Relaxed surfaces of CdGa2Se2S2 (Fmm2)

Miller indices refer to the conventional cell with roughly a = 7.8 Å, b = 7.8 Å, c = 10.8 Å. A slab's termination, or an adsorbate's site, needn't be the most stable one. Unless it was free, the lattice is the bulk crystal's, which may come from another functional.

A (113) slab (4 Cd, 8 Ga, 8 S and 8 Se atoms), relaxed in r2SCAN+rVV10 with the first 12 atoms held:
28
Lattice="5.3094 0 0 -2.5282 9.8168 0 0 0 25.7903" pbc="T T F"
Ga 2.655 1.736 10.603
S 1.218 3.492 10.989
Cd 2.697 5.504 11.291
Se 1.226 7.607 11.651
Ga 2.739 9.4 12.155
S 4.091 1.548 12.391
Se -1.142 5.182 13.399
Ga 0.042 7.247 13.707
S -1.395 9.003 14.094
Cd 2.613 1.198 14.395
Se 1.142 3.3 14.756
Ga 2.655 5.093 15.26
Se 1.289 4.124 6.97
S 1.78 7.842 6.953
Ga 2.492 5.964 7.739
Cd 2.483 9.612 8.389
Se 3.778 2.081 8.5
Ga 0.081 3.837 8.976
S -1.127 5.833 9.26
Se -1.066 9.481 10.278
S 1.478 7.083 15.498
Se 4.078 0.853 16.573
Ga -0.068 3.001 16.868
S 3.818 4.798 17.209
Cd -0.212 6.995 17.343
Ga 2.202 0.873 18.073
S 1.206 2.744 18.685
Se -1.046 8.708 18.963
